Relaxed structures: Zn0.125Cd0.875Te/Hg0.3125Zn0.125Mg0.5625Te on Zn0.25Cd0.75Te(001)

Each layer is strained to the substrate's lattice, and an alloy is one quasirandom cell.

Bulk Hg0.3125Zn0.125Mg0.5625Te, strained in its (001) plane (5 Hg, 9 Mg, 16 Te and 2 Zn atoms), relaxed in r2SCAN+rVV10:
32
Lattice="9.0764 0 0 0 9.0764 0 0 0 12.8934" pbc="T T T"
Hg 0.008 0.034 0.734
Mg 4.513 0.025 0.745
Mg 0.001 4.528 0.803
Mg 4.514 4.513 0.752
Te 2.263 4.533 2.395
Te 6.797 4.565 2.384
Te 2.284 9.066 2.393
Te 6.773 9.053 2.372
Hg 6.835 2.25 4.041
Mg 6.855 6.822 4.039
Hg 2.238 2.247 4.062
Hg 2.255 6.81 4.088
Te 4.542 2.294 5.68
Te 4.59 6.782 5.673
Te 9.072 2.196 5.769
Te 9.059 6.897 5.774
Zn 0.024 0.02 7.285
Hg 4.528 0.006 7.329
Mg 0.014 4.541 7.298
Mg 4.528 4.538 7.301
Te 6.938 9.072 8.843
Te 2.159 0.072 8.895
Te 2.271 4.454 8.928
Te 6.807 4.541 8.87
Zn 2.248 2.252 10.439
Mg 6.807 2.265 10.447
Mg 2.268 6.805 10.447
Mg 6.817 6.809 10.465
Te 0.074 2.324 11.975
Te 4.445 2.258 11.967
Te 0.009 6.757 12.047
Te 4.536 6.814 12.055

A superlattice of the two layers (20 Cd, 9 Hg, 13 Mg, 48 Te and 6 Zn atoms), relaxed in r2SCAN:
96
Lattice="9.0764 0 0 0 9.0764 0 0 0 38.9745" pbc="T T T"
Zn 9.045 0.026 0.843
Cd 9.04 4.542 0.829
Cd 4.578 0.013 0.858
Cd 4.583 4.537 0.852
Te 2.166 0.006 2.337
Te 2.268 4.548 2.434
Te 6.916 0.107 2.465
Te 6.817 4.433 2.562
Cd 2.252 6.844 4.049
Cd 2.262 2.247 4.052
Zn 6.835 2.245 4.069
Cd 6.825 6.836 4.055
Te 4.644 2.257 5.596
Te 8.986 2.27 5.627
Te 0.004 6.806 5.729
Te 4.535 6.812 5.696
Cd 4.551 0.026 7.327
Cd 9.064 0.03 7.335
Cd 4.555 4.505 7.335
Cd 9.065 4.507 7.347
Te 2.268 0.008 8.981
Te 6.808 0.002 9.004
Te 2.264 4.533 9.011
Te 6.816 4.539 9.036
Cd 2.235 2.254 10.673
Cd 6.837 2.253 10.682
Cd 2.235 6.827 10.684
Cd 6.835 6.827 10.689
Te 4.535 2.261 12.286
Te 4.542 6.811 12.316
Te 0 2.17 12.392
Te 9.065 6.92 12.42
Cd 4.564 4.52 13.948
Cd 4.557 0.014 13.974
Zn 9.055 0.026 13.96
Cd 9.056 4.531 13.952
Te 2.162 0.007 15.482
Te 6.91 0.098 15.559
Te 6.806 4.437 15.647
Te 2.276 4.538 15.57
Zn 6.829 2.243 17.144
Cd 2.27 2.244 17.2
Cd 2.26 6.84 17.181
Cd 6.813 6.833 17.157
Te 4.668 2.261 18.725
Te 8.962 2.308 18.729
Te 4.544 6.815 18.835
Te 9.068 6.757 18.832
Mg 4.583 0.031 20.381
Hg 9.041 0.031 20.399
Mg 4.587 4.509 20.401
Mg 9.035 4.502 20.442
Te 2.303 0.015 21.978
Te 2.272 4.513 21.967
Te 6.811 4.592 22.083
Te 6.769 9.035 22.08
Hg 2.242 2.255 23.681
Hg 6.836 2.258 23.703
Hg 2.253 6.81 23.65
Mg 6.847 6.825 23.749
Te 4.528 2.303 25.324
Te 4.551 6.776 25.312
Te 0.012 2.197 25.41
Te 0.014 6.9 25.408
Zn 0.03 0.021 26.931
Mg 0.024 4.545 26.921
Mg 4.508 4.539 26.943
Hg 4.513 0.008 26.957
Te 2.158 0.067 28.545
Te 6.807 4.534 28.481
Te 6.929 9.072 28.469
Te 2.262 4.454 28.563
Zn 2.244 2.254 30.071
Mg 6.798 2.263 30.068
Mg 2.262 6.797 30.077
Mg 6.811 6.802 30.069
Te 0.064 2.316 31.595
Te 4.445 2.266 31.596
Te 9.074 6.736 31.657
Te 4.536 6.799 31.665
Hg 0.013 0.014 33.233
Mg 4.513 0.013 33.228
Mg 0.014 4.512 33.31
Mg 4.514 4.516 33.274
Te 2.262 4.554 34.919
Te 6.804 4.554 34.872
Te 6.765 9.042 34.85
Te 2.292 9.054 34.892
Hg 6.827 2.239 36.521
Mg 6.835 6.811 36.503
Hg 2.234 2.247 36.554
Hg 2.239 6.821 36.641
Te 4.543 2.274 38.169
Te 4.618 6.813 38.173
Te 9.058 2.174 38.253
Te 8.996 6.927 38.269
